Relaxed structures from a DFT study of the coincidence interface of RuAl(110) with Ti-terminated TiN(111)

They can include metastable forms and reference structures, such as a clean host or a free molecule. Learned potentials proposed many of the starting structures, and made any amorphous part.

A slab (Al52N63Ru52Ti84), relaxed in r2SCAN with the first 42 atoms held:
251
Lattice="-2.9827 8.4365 0 -17.8964 -4.2182 0 0 0 28.9123" pbc="T T F"
N -14.582 -3.147 21.69
N -17.565 -2.544 21.69
N -9.611 -1.54 21.69
N -12.594 -0.937 21.69
N -15.577 -0.335 21.69
N -4.64 0.067 21.69
N -18.559 0.268 21.69
N -7.623 0.67 21.69
N -10.605 1.272 21.69
N -13.588 1.875 21.69
N -2.651 2.277 21.69
N -16.571 2.477 21.69
N -5.634 2.879 21.69
N -19.554 3.08 21.69
N -8.617 3.482 21.69
N -11.6 4.084 21.69
N -14.582 4.687 21.69
N -3.646 5.089 21.69
N -6.628 5.691 21.69
N -9.611 6.294 21.69
N -4.64 7.901 21.69
Ti -12.925 -2.611 22.912
Ti -15.908 -2.009 22.912
Ti -7.954 -1.004 22.912
Ti -10.937 -0.402 22.912
Ti 0 0 22.912
Ti -13.919 0.201 22.912
Ti -2.983 0.603 22.912
Ti -16.902 0.803 22.912
Ti -5.965 1.205 22.912
Ti -8.948 1.808 22.912
Ti -11.931 2.41 22.912
Ti -0.994 2.812 22.912
Ti -14.914 3.013 22.912
Ti -3.977 3.415 22.912
Ti -17.896 3.616 22.912
Ti -6.96 4.017 22.912
Ti -9.942 4.62 22.912
Ti -12.925 5.223 22.912
Ti -1.988 5.624 22.912
Ti -4.971 6.227 22.912
Ti -7.954 6.83 22.912
Ru -15.437 0.215 6.945
Al -16.932 -1.894 7.041
Al -13.923 -1.883 7.01
Al -10.918 -1.877 7.036
Ru -18.442 0.209 6.994
Ru -12.413 0.229 6.956
Ru -9.412 0.234 7.015
Ru -0.526 0.211 7.048
Al -16.933 2.321 7.026
Al -13.928 2.327 7.016
Ru -18.417 4.432 6.998
Ru -15.416 4.441 6.978
Ru -12.419 4.448 7.013
Ru -6.451 0.226 7.078
Ru -3.497 0.215 7.084
Al -19.917 2.321 7.074
Al -10.923 2.335 7.06
Al -7.944 2.339 7.119
Al -4.985 2.33 7.14
Al -2.021 2.322 7.103
Ru -9.441 4.448 7.063
Ru -6.474 4.443 7.085
Ru -3.516 4.433 7.06
Al -7.96 6.549 7.128
Al -4.992 6.544 7.119
Al -10.924 6.557 7.092
Al -16.921 0.196 9.029
Al -13.932 0.224 8.995
Al -10.932 0.249 9.049
Ru -15.411 -1.915 9.095
Ru -12.424 -1.874 9.095
Ru -18.408 2.296 9.134
Ru -15.433 2.327 9.093
Ru -12.447 2.363 9.108
Al -19.882 4.407 9.111
Al -16.907 4.427 9.068
Al -1.998 4.407 9.121
Al -13.934 4.459 9.078
Al -10.96 4.473 9.132
Ru -18.395 -1.93 9.156
Ru -9.45 -1.851 9.152
Al -4.977 0.228 9.195
Al -1.99 0.198 9.167
Al -7.96 0.251 9.15
Ru -6.476 2.344 9.221
Ru -3.484 2.309 9.21
Ru -9.461 2.37 9.175
Al -4.983 4.427 9.181
Al -7.976 4.459 9.178
Ru -6.473 6.546 9.21
Ru -3.484 6.516 9.185
Ru -9.461 6.578 9.202
Ru -15.424 0.19 11.096
Ru -12.447 0.27 11.098
Al -16.855 -1.952 11.212
Al -13.885 -1.896 11.158
Al -10.948 -1.847 11.218
Ru -18.374 0.154 11.195
Ru -0.461 0.154 11.247
Ru -9.48 0.289 11.223
Al -16.919 2.302 11.205
Al -13.985 2.355 11.168
Al -11.006 2.401 11.23
Ru -18.375 4.397 11.204
Ru -15.424 4.448 11.188
Ru -12.475 4.489 11.226
Al -7.999 -1.829 11.302
Ru -3.459 0.195 11.295
Ru -6.483 0.258 11.298
Al -19.859 2.27 11.278
Al -4.971 2.322 11.333
Al -1.95 2.269 11.293
Al -8.002 2.383 11.317
Ru -3.464 4.393 11.268
Ru -9.506 4.497 11.268
Ru -6.494 4.453 11.285
Al -4.958 6.511 11.309
Al -7.981 6.574 11.32
Al -13.945 0.237 13.027
Al -16.842 0.068 13.145
Al -11.043 0.397 13.149
Al -16.839 4.405 13.218
Al -14.042 4.505 13.244
Al -1.85 0.096 13.312
Al -4.924 0.211 13.327
Al -8.001 0.371 13.301
Al -19.746 4.333 13.266
Al -1.92 4.296 13.266
Al -4.999 4.428 13.286
Al -11.117 4.536 13.307
Al -8.095 4.519 13.304
Ru -15.214 -1.936 13.388
Ru -12.675 2.398 13.416
Ru -18.206 -2.026 13.481
Ru -12.36 -1.745 13.452
Ru -9.501 -1.741 13.549
Ru -18.386 2.211 13.514
Ru -15.54 2.226 13.463
Ru -9.646 2.446 13.499
Ru -3.425 6.409 13.523
Ru -6.466 6.526 13.523
Ru -9.512 6.645 13.537
Ru -3.385 2.247 13.571
Ru -6.5 2.424 13.575
Ti -12.979 -2.584 15.634
Ti -16.019 -1.985 15.623
Ti -11.822 2.419 15.633
Ti -14.844 3.017 15.635
Ti -12.889 5.217 15.649
Ti -4.993 6.299 15.625
Ti -7.97 6.817 15.626
Ti -7.953 -1.083 15.657
Ti -10.907 -0.476 15.684
Ti -0.081 0.034 15.717
Ti -13.91 0.225 15.661
Ti -3.069 0.618 15.686
Ti -16.93 0.896 15.7
Ti -5.98 1.185 15.69
Ti -19.908 1.52 15.668
Ti -8.869 1.81 15.687
Ti -1.052 2.83 15.658
Ti -3.962 3.431 15.663
Ti -17.906 3.632 15.662
Ti -6.893 4.007 15.697
Ti -9.862 4.605 15.727
N -16.273 -3.656 16.793
N -11.264 -2.099 16.81
N -14.288 -1.454 16.792
N -17.279 -0.815 16.813
N -9.266 0.115 16.816
N -12.234 0.731 16.779
N -1.383 1.173 16.822
N -15.233 1.363 16.806
N -4.33 1.764 16.843
N -13.199 3.532 16.83
N -2.349 4.012 16.822
N -16.223 4.148 16.799
N -5.293 4.592 16.825
N -8.256 5.159 16.836
N -11.242 5.727 16.83
N -6.302 -0.486 16.859
N -18.228 1.987 16.853
N -7.252 2.346 16.873
N -10.212 2.933 16.865
N -3.334 6.809 16.868
N -6.315 7.387 16.865
Ti -14.603 -3.135 17.983
Ti -17.586 -2.512 18.008
Ti -9.595 -1.563 18.021
Ti -12.594 -0.94 18.01
Ti -15.588 -0.324 18.002
Ti -4.654 0.07 18.041
Ti -18.58 0.303 18.019
Ti -7.629 0.654 18.035
Ti -10.591 1.257 18.01
Ti -13.561 1.857 17.993
Ti -2.667 2.304 18.018
Ti -16.551 2.495 18.012
Ti -5.627 2.89 18.038
Ti -19.544 3.117 18.026
Ti -8.588 3.479 18.05
Ti -11.576 4.071 18.035
Ti -14.579 4.688 18.006
Ti -3.657 5.133 18.016
Ti -6.63 5.701 18.013
Ti -9.594 6.282 18.029
Ti -4.647 7.93 18.04
N -12.923 -2.611 19.254
N -15.911 -1.995 19.26
N -7.952 -1.011 19.277
N -10.938 -0.41 19.264
N -0.007 0.023 19.275
N -13.919 0.201 19.255
N -2.992 0.622 19.279
N -16.904 0.815 19.267
N -5.964 1.21 19.282
N -19.89 1.429 19.277
N -8.941 1.799 19.28
N -11.922 2.4 19.269
N -1.002 2.833 19.273
N -14.903 3.015 19.263
N -3.977 3.435 19.279
N -17.893 3.634 19.269
N -6.948 4.028 19.285
N -9.933 4.616 19.283
N -12.921 5.214 19.269
N -4.976 6.246 19.281
N -7.953 6.836 19.282
Ti -16.242 -3.667 20.529
Ti -11.269 -2.073 20.531
Ti -14.251 -1.468 20.52
Ti -17.234 -0.859 20.53
Ti -6.297 -0.464 20.541
Ti -9.281 0.136 20.539
Ti -12.262 0.741 20.534
Ti -1.328 1.154 20.536
Ti -15.244 1.347 20.531
Ti -4.306 1.749 20.542
Ti -18.228 1.954 20.533
Ti -7.286 2.347 20.54
Ti -10.271 2.946 20.535
Ti -13.257 3.551 20.527
Ti -2.321 3.962 20.534
Ti -16.243 4.162 20.526
Ti -5.301 4.563 20.537
Ti -8.283 5.162 20.54
Ti -11.269 5.762 20.537
Ti -3.312 6.773 20.536
Ti -6.294 7.372 20.537

A slab (Al52N63Ru52Ti84), relaxed in r2SCAN with the first 42 atoms held:
251
Lattice="-2.9827 8.4365 0 -17.8964 -4.2182 0 0 0 28.9123" pbc="T T F"
N -14.582 -3.147 21.69
N -17.565 -2.544 21.69
N -9.611 -1.54 21.69
N -12.594 -0.937 21.69
N -15.577 -0.335 21.69
N -4.64 0.067 21.69
N -18.559 0.268 21.69
N -7.623 0.67 21.69
N -10.605 1.272 21.69
N -13.588 1.875 21.69
N -2.651 2.277 21.69
N -16.571 2.477 21.69
N -5.634 2.879 21.69
N -19.554 3.08 21.69
N -8.617 3.482 21.69
N -11.6 4.084 21.69
N -14.582 4.687 21.69
N -3.646 5.089 21.69
N -6.628 5.691 21.69
N -9.611 6.294 21.69
N -4.64 7.901 21.69
Ti -12.925 -2.611 22.912
Ti -15.908 -2.009 22.912
Ti -7.954 -1.004 22.912
Ti -10.937 -0.402 22.912
Ti 0 0 22.912
Ti -13.919 0.201 22.912
Ti -2.983 0.603 22.912
Ti -16.902 0.803 22.912
Ti -5.965 1.205 22.912
Ti -8.948 1.808 22.912
Ti -11.931 2.41 22.912
Ti -0.994 2.812 22.912
Ti -14.914 3.013 22.912
Ti -3.977 3.415 22.912
Ti -17.896 3.616 22.912
Ti -6.96 4.017 22.912
Ti -9.942 4.62 22.912
Ti -12.925 5.223 22.912
Ti -1.988 5.624 22.912
Ti -4.971 6.227 22.912
Ti -7.954 6.83 22.912
Ru -15.433 0.31 6.941
Al -16.931 -1.799 7.033
Al -13.919 -1.789 7.009
Al -10.918 -1.783 7.042
Ru -18.442 0.302 6.983
Ru -12.41 0.323 6.96
Ru -9.414 0.327 7.024
Ru -0.528 0.304 7.039
Al -16.932 2.415 7.02
Al -13.925 2.422 7.019
Ru -18.416 4.526 6.991
Ru -15.414 4.535 6.979
Ru -12.419 4.542 7.02
Al -7.944 -1.787 7.099
Ru -6.456 0.318 7.082
Ru -3.501 0.308 7.08
Al -19.92 2.414 7.065
Al -10.922 2.429 7.068
Al -7.947 2.431 7.125
Al -4.989 2.422 7.138
Al -2.024 2.415 7.094
Ru -9.445 4.54 7.068
Ru -6.479 4.535 7.083
Ru -3.521 4.525 7.051
Al -7.964 6.642 7.129
Al -4.996 6.637 7.113
Al -16.923 0.293 9.018
Al -13.93 0.321 8.996
Al -16.901 -3.935 9.101
Ru -18.397 -1.837 9.145
Ru -15.412 -1.817 9.089
Ru -12.425 -1.777 9.1
Al -10.933 0.343 9.061
Ru -18.411 2.392 9.125
Ru -15.434 2.425 9.09
Ru -12.447 2.458 9.115
Al -16.909 4.524 9.065
Al -2.001 4.5 9.105
Al -13.936 4.555 9.083
Al -10.962 4.565 9.141
Ru -9.453 -1.758 9.161
Al -7.963 0.342 9.162
Al -4.977 0.316 9.194
Al -1.99 0.288 9.158
Ru -6.475 2.432 9.222
Ru -3.484 2.397 9.204
Ru -9.462 2.46 9.184
Al -7.975 4.547 9.181
Al -4.983 4.516 9.176
Ru -6.472 6.633 9.208
Ru -3.486 6.607 9.177
Ru -9.462 6.667 9.205
Ru -15.426 0.293 11.086
Ru -12.447 0.369 11.109
Al -16.857 -1.852 11.197
Al -13.89 -1.796 11.159
Al -10.956 -1.751 11.231
Ru -18.381 0.248 11.178
Ru -0.463 0.248 11.239
Ru -9.483 0.379 11.24
Al -16.929 2.402 11.195
Al -13.988 2.454 11.17
Al -11.005 2.495 11.244
Ru -18.38 4.498 11.198
Ru -15.43 4.546 11.19
Ru -12.481 4.584 11.234
Al -8.001 -1.739 11.308
Ru -6.479 0.342 11.302
Ru -3.455 0.279 11.289
Al -19.864 2.366 11.267
Al -4.964 2.405 11.33
Al -1.949 2.358 11.283
Al -7.998 2.467 11.323
Ru -6.488 4.536 11.285
Ru -3.46 4.48 11.261
Ru -9.504 4.587 11.271
Al -4.954 6.596 11.306
Al -7.976 6.657 11.319
Al -13.957 0.35 13.028
Al -16.854 0.183 13.114
Al -11.044 0.499 13.177
Al -16.864 4.51 13.213
Al -1.843 0.183 13.308
Al -4.909 0.279 13.325
Al -7.991 0.441 13.311
Al -19.752 4.436 13.257
Al -1.915 4.374 13.257
Al -4.982 4.499 13.283
Al -14.065 4.603 13.256
Al -11.113 4.626 13.308
Al -8.083 4.602 13.302
Ru -15.231 -1.818 13.383
Ru -15.558 2.333 13.447
Ru -12.682 2.502 13.424
Ru -18.195 -1.924 13.465
Ru -12.381 -1.643 13.467
Ru -18.406 2.307 13.513
Ru -9.625 2.541 13.511
Ru -3.423 6.494 13.521
Ru -6.455 6.597 13.522
Ru -9.507 6.724 13.533
Ru -9.512 -1.66 13.554
Ru -3.371 2.316 13.564
Ru -6.478 2.494 13.578
Ti -12.966 -2.584 15.633
Ti -16.017 -1.983 15.624
Ti -11.822 2.421 15.637
Ti -14.837 3.021 15.635
Ti -4.993 6.31 15.627
Ti -7.972 6.83 15.623
Ti -7.958 -1.073 15.651
Ti -10.91 -0.482 15.683
Ti -0.074 0.034 15.713
Ti -13.903 0.217 15.662
Ti -3.074 0.624 15.691
Ti -16.931 0.887 15.694
Ti -5.994 1.188 15.686
Ti -19.909 1.521 15.677
Ti -8.88 1.809 15.693
Ti -1.065 2.83 15.653
Ti -3.972 3.434 15.662
Ti -17.893 3.629 15.654
Ti -6.899 4.011 15.689
Ti -9.861 4.607 15.73
Ti -12.88 5.216 15.657
N -16.267 -3.66 16.789
N -11.26 -2.101 16.813
N -14.283 -1.458 16.791
N -17.28 -0.819 16.809
N -9.27 0.115 16.823
N -12.235 0.73 16.78
N -1.383 1.174 16.818
N -15.232 1.359 16.799
N -4.338 1.768 16.839
N -18.225 1.986 16.847
N -13.196 3.534 16.835
N -2.354 4.014 16.821
N -16.216 4.147 16.803
N -5.299 4.597 16.823
N -8.257 5.165 16.835
N -11.241 5.732 16.831
N -6.305 -0.48 16.861
N -7.259 2.35 16.869
N -10.214 2.936 16.868
N -3.332 6.811 16.867
N -6.317 7.393 16.865
Ti -14.6 -3.136 17.982
Ti -17.587 -2.514 18.005
Ti -9.594 -1.562 18.022
Ti -12.593 -0.941 18.011
Ti -15.587 -0.325 18.001
Ti -4.654 0.075 18.041
Ti -18.58 0.299 18.017
Ti -7.633 0.656 18.036
Ti -10.595 1.258 18.014
Ti -13.56 1.857 17.993
Ti -2.669 2.307 18.016
Ti -16.549 2.49 18.009
Ti -5.632 2.892 18.035
Ti -19.542 3.117 18.023
Ti -8.591 3.482 18.05
Ti -11.574 4.073 18.037
Ti -14.576 4.687 18.011
Ti -3.659 5.136 18.018
Ti -6.632 5.707 18.011
Ti -9.596 6.286 18.028
Ti -4.645 7.933 18.038
N -17.903 -4.195 19.274
N -12.923 -2.612 19.255
N -15.91 -1.996 19.258
N -7.952 -1.009 19.278
N -10.938 -0.41 19.266
N -13.92 0.2 19.255
N -2.993 0.623 19.278
N -16.904 0.814 19.264
N -5.966 1.213 19.281
N -19.89 1.428 19.276
N -8.941 1.801 19.28
N -11.922 2.401 19.271
N -1.002 2.833 19.271
N -14.903 3.014 19.263
N -3.979 3.436 19.278
N -17.891 3.633 19.267
N -6.949 4.03 19.284
N -9.933 4.619 19.284
N -12.92 5.215 19.271
N -4.976 6.248 19.281
N -7.954 6.839 19.282
Ti -16.242 -3.667 20.528
Ti -11.269 -2.073 20.532
Ti -14.251 -1.468 20.52
Ti -17.233 -0.86 20.528
Ti -6.297 -0.463 20.54
Ti -9.281 0.136 20.539
Ti -12.262 0.74 20.534
Ti -1.328 1.155 20.535
Ti -15.244 1.347 20.531
Ti -4.307 1.751 20.542
Ti -18.227 1.954 20.532
Ti -7.287 2.348 20.54
Ti -10.27 2.947 20.536
Ti -13.257 3.551 20.527
Ti -2.321 3.962 20.533
Ti -16.243 4.161 20.526
Ti -5.302 4.564 20.536
Ti -8.283 5.163 20.54
Ti -11.268 5.762 20.537
Ti -3.313 6.774 20.536
Ti -6.294 7.373 20.536

A periodic cell (Al78N63Ru78Ti84), relaxed in r2SCAN with the first 68 atoms held:
303
Lattice="-2.9827 8.4365 0 -17.8964 -4.2182 0 0.049 0.2962 22.4024" pbc="T T T"
Ru -12.384 0.124 1.034
Ru -9.41 0.069 1.034
Ru -15.389 4.338 1.001
Ru -18.502 4.512 1.01
Ru -6.535 0.067 1.149
Ru -15.427 0.234 1.051
Ru -18.463 0.345 1.058
Ru -0.701 0.345 1.11
Ru -12.239 4.329 1.088
Ru -6.352 4.526 1.135
Ru -3.502 4.54 1.077
Ru -3.687 0.253 1.213
Ru -9.214 4.364 1.178
Al -10.908 -2.042 1.29
Al -13.981 -1.888 1.26
Al -17.052 -1.779 1.281
Al -10.781 2.231 1.282
Al -16.894 2.334 1.302
Al -13.801 2.252 1.283
Al -2.137 2.422 1.336
Al -19.968 2.459 1.328
Al -7.847 2.25 1.351
Al -5.045 2.351 1.385
Al -10.84 6.373 1.453
Al -5.039 6.681 1.461
Al -7.937 6.518 1.576
N -14.542 -3.15 20.128
N -12.57 -0.913 20.113
N -15.535 -0.338 20.106
N -18.515 0.249 20.12
N -13.598 1.882 20.142
N -11.647 4.104 20.128
N -14.607 4.693 20.101
N -17.485 -2.55 20.166
N -9.612 -1.517 20.179
N -4.587 0.071 20.227
N -7.617 0.706 20.202
N -10.617 1.309 20.164
N -2.596 2.283 20.218
N -16.556 2.458 20.151
N -5.631 2.909 20.217
N -19.497 3.048 20.17
N -8.658 3.514 20.179
N -3.624 5.075 20.153
N -6.622 5.694 20.21
N -9.627 6.313 20.236
N -4.571 7.875 20.194
Ti -12.896 -2.577 21.287
Ti -15.791 -1.997 21.296
Ti -7.98 -0.922 21.322
Ti -10.929 -0.317 21.326
Ti -11.995 2.434 21.261
Ti -0.883 2.809 21.278
Ti -14.958 3.036 21.277
Ti -3.946 3.429 21.345
Ti -17.883 3.623 21.317
Ti -12.997 5.222 21.303
Ti -1.94 5.539 21.327
Ti -4.922 6.166 21.309
Ti -2.896 8.449 21.336
Ti -13.887 0.222 21.351
Ti -2.849 0.608 21.386
Ti -16.855 0.752 21.359
Ti -5.904 1.202 21.379
Ti -8.972 1.828 21.356
Ti -7.011 4.033 21.373
Ti -10.038 4.619 21.375
Ti -7.95 6.827 21.353
Al -16.954 -3.951 3.299
Ru -15.447 -1.878 3.296
Ru -12.424 -1.935 3.288
Ru -18.443 -1.84 3.349
Al -16.936 0.246 3.271
Al -13.909 0.188 3.256
Al -10.908 0.156 3.273
Ru -15.399 2.309 3.303
Ru -12.386 2.272 3.317
Ru -18.426 2.363 3.322
Al -16.918 4.436 3.253
Al -13.89 4.381 3.27
Al -2.032 4.484 3.308
Ru -9.429 -1.962 3.364
Al -7.957 0.175 3.365
Al -5.017 0.22 3.441
Al -2.045 0.269 3.389
Ru -9.415 2.279 3.361
Ru -6.463 2.312 3.407
Ru -3.511 2.356 3.395
Al -10.885 4.366 3.364
Al -7.902 4.405 3.428
Al -4.968 4.453 3.387
Ru -3.509 6.601 3.401
Ru -9.441 6.493 3.497
Ru -6.46 6.567 3.502
Al -16.92 -1.891 5.44
Al -13.923 -1.904 5.405
Al -10.937 -1.915 5.443
Ru -18.42 0.223 5.41
Ru -15.424 0.208 5.37
Ru -12.42 0.195 5.378
Ru -9.443 0.193 5.438
Al -16.917 2.321 5.421
Al -13.918 2.305 5.418
Ru -18.403 4.439 5.398
Ru -15.414 4.417 5.384
Ru -12.431 4.404 5.43
Ru -6.478 0.204 5.51
Ru -3.494 0.224 5.518
Ru -0.509 0.231 5.458
Al -19.894 2.336 5.483
Al -10.925 2.305 5.466
Al -7.953 2.313 5.522
Al -4.98 2.326 5.539
Al -2.01 2.331 5.502
Ru -9.441 4.413 5.498
Ru -6.455 4.432 5.518
Ru -3.487 4.445 5.474
Al -10.955 6.523 5.54
Al -7.957 6.538 5.599
Al -4.965 6.55 5.571
Al -13.929 0.208 7.439
Ru -15.41 -1.915 7.521
Ru -12.425 -1.895 7.527
Al -16.921 0.195 7.469
Al -10.931 0.223 7.496
Ru -15.43 2.314 7.521
Ru -12.445 2.333 7.539
Al -19.876 4.415 7.538
Al -16.906 4.42 7.5
Al -13.932 4.433 7.516
Ru -18.394 -1.922 7.582
Ru -9.46 -1.884 7.599
Al -7.966 0.225 7.593
Al -4.98 0.214 7.633
Al -1.983 0.2 7.6
Ru -18.399 2.301 7.565
Ru -9.455 2.342 7.607
Ru -3.483 2.308 7.642
Al -10.961 4.441 7.571
Al -7.969 4.441 7.619
Al -4.969 4.425 7.619
Al -1.992 4.41 7.557
Ru -3.466 6.523 7.63
Ru -6.472 2.33 7.654
Ru -6.463 6.539 7.669
Ru -9.466 6.552 7.66
Ru -15.425 0.178 9.537
Ru -12.446 0.252 9.54
Al -13.886 -1.911 9.597
Ru -18.376 0.145 9.64
Al -13.983 2.34 9.61
Ru -18.375 4.389 9.644
Ru -15.422 4.434 9.631
Al -16.858 -1.96 9.652
Al -10.945 -1.866 9.671
Ru -6.48 0.246 9.749
Ru -3.457 0.189 9.744
Ru -0.46 0.15 9.691
Ru -9.474 0.272 9.672
Al -19.853 2.262 9.732
Al -16.917 2.292 9.653
Al -1.95 2.262 9.741
Al -11.001 2.38 9.672
Ru -6.488 4.439 9.736
Ru -3.461 4.384 9.717
Ru -12.47 4.467 9.676
Ru -9.5 4.474 9.721
Al -4.969 2.312 9.786
Al -7.997 2.366 9.768
Al -4.951 6.501 9.768
Al -10.978 6.59 9.764
Al -7.978 6.56 9.782
Al -13.947 0.225 11.462
Al -16.845 0.063 11.582
Al -11.045 0.372 11.581
Al -7.997 0.355 11.746
Al -19.748 4.323 11.705
Al -1.918 4.289 11.712
Al -16.837 4.393 11.654
Al -4.994 4.415 11.737
Al -14.035 4.496 11.686
Ru -15.214 -1.946 11.826
Al -1.852 0.09 11.758
Al -4.924 0.202 11.779
Al -11.106 4.515 11.756
Al -8.087 4.496 11.755
Ru -18.203 -2.036 11.931
Ru -12.366 -1.759 11.887
Ru -15.532 2.218 11.905
Ru -12.671 2.381 11.858
Ru -9.65 2.417 11.949
Ru -9.492 -1.757 12.003
Ru -18.382 2.205 11.961
Ru -3.386 2.238 12.03
Ru -6.5 2.411 12.037
Ru -3.423 6.402 11.981
Ru -6.461 6.515 11.987
Ru -9.502 6.624 12.005
Ti -12.952 -2.582 14.061
Ti -16.006 -1.99 14.055
Ti -7.924 -1.065 14.116
Ti -10.874 -0.457 14.119
Ti -13.888 0.229 14.087
Ti -3.063 0.616 14.144
Ti -16.916 0.891 14.131
Ti -8.839 1.834 14.136
Ti -11.8 2.436 14.065
Ti -1.044 2.825 14.106
Ti -14.827 3.022 14.067
Ti -3.953 3.432 14.125
Ti -17.893 3.627 14.096
Ti -12.866 5.228 14.083
Ti -2 5.735 14.112
Ti -4.982 6.302 14.081
Ti -7.949 6.832 14.091
Ti -5.956 1.197 14.155
Ti -6.878 4.019 14.164
Ti -9.842 4.622 14.179
Ti -3.059 8.466 14.163
N -11.238 -2.086 15.237
N -14.268 -1.451 15.214
N -17.266 -0.819 15.247
N -12.21 0.742 15.204
N -15.215 1.362 15.231
N -16.207 4.147 15.223
N -19.242 4.773 15.223
N -6.284 -0.469 15.327
N -9.241 0.137 15.26
N -1.37 1.17 15.276
N -4.311 1.77 15.314
N -18.214 1.981 15.289
N -7.23 2.362 15.34
N -10.19 2.952 15.312
N -13.18 3.541 15.261
N -2.339 4.008 15.271
N -5.28 4.598 15.29
N -8.239 5.173 15.299
N -11.22 5.746 15.276
N -3.322 6.807 15.321
N -6.302 7.393 15.335
Ti -14.587 -3.134 16.406
Ti -12.573 -0.93 16.436
Ti -15.573 -0.321 16.432
Ti -13.541 1.862 16.419
Ti -16.534 2.492 16.441
Ti -14.567 4.7 16.436
Ti -17.563 -2.521 16.451
Ti -9.573 -1.545 16.463
Ti -4.641 0.083 16.533
Ti -18.568 0.301 16.465
Ti -7.613 0.675 16.505
Ti -10.568 1.274 16.452
Ti -2.643 2.297 16.485
Ti -5.606 2.894 16.521
Ti -19.525 3.115 16.471
Ti -8.571 3.498 16.527
Ti -11.565 4.093 16.485
Ti -3.64 5.133 16.479
Ti -6.615 5.71 16.488
Ti -9.577 6.296 16.495
Ti -4.632 7.931 16.511
N -12.906 -2.606 17.671
N -15.883 -2.004 17.685
N -7.933 -0.99 17.743
N -10.921 -0.391 17.697
N -13.902 0.207 17.673
N -16.88 0.807 17.69
N -8.928 1.821 17.741
N -11.912 2.414 17.696
N -0.977 2.823 17.718
N -14.894 3.014 17.678
N -3.963 3.43 17.746
N -17.874 3.626 17.695
N -9.925 4.641 17.744
N -12.909 5.235 17.699
N -1.97 5.637 17.721
N -2.964 8.452 17.723
N -2.971 0.623 17.756
N -5.949 1.225 17.77
N -6.943 4.042 17.762
N -4.957 6.249 17.751
N -7.935 6.849 17.768
Ti -11.241 -2.056 18.935
Ti -14.213 -1.464 18.908
Ti -17.205 -0.875 18.931
Ti -12.26 0.76 18.946
Ti -13.266 3.557 18.913
Ti -16.231 4.162 18.92
Ti -6.282 -0.45 19.004
Ti -9.281 0.164 18.977
Ti -1.291 1.14 18.991
Ti -15.222 1.345 18.953
Ti -4.268 1.754 19.034
Ti -18.196 1.922 18.962
Ti -7.271 2.356 19.004
Ti -10.273 2.963 18.954
Ti -2.313 3.941 18.97
Ti -5.304 4.565 19
Ti -19.194 4.759 18.957
Ti -8.296 5.194 19.022
Ti -11.269 5.781 18.987
Ti -3.269 6.755 18.976
Ti -6.265 7.377 19.009
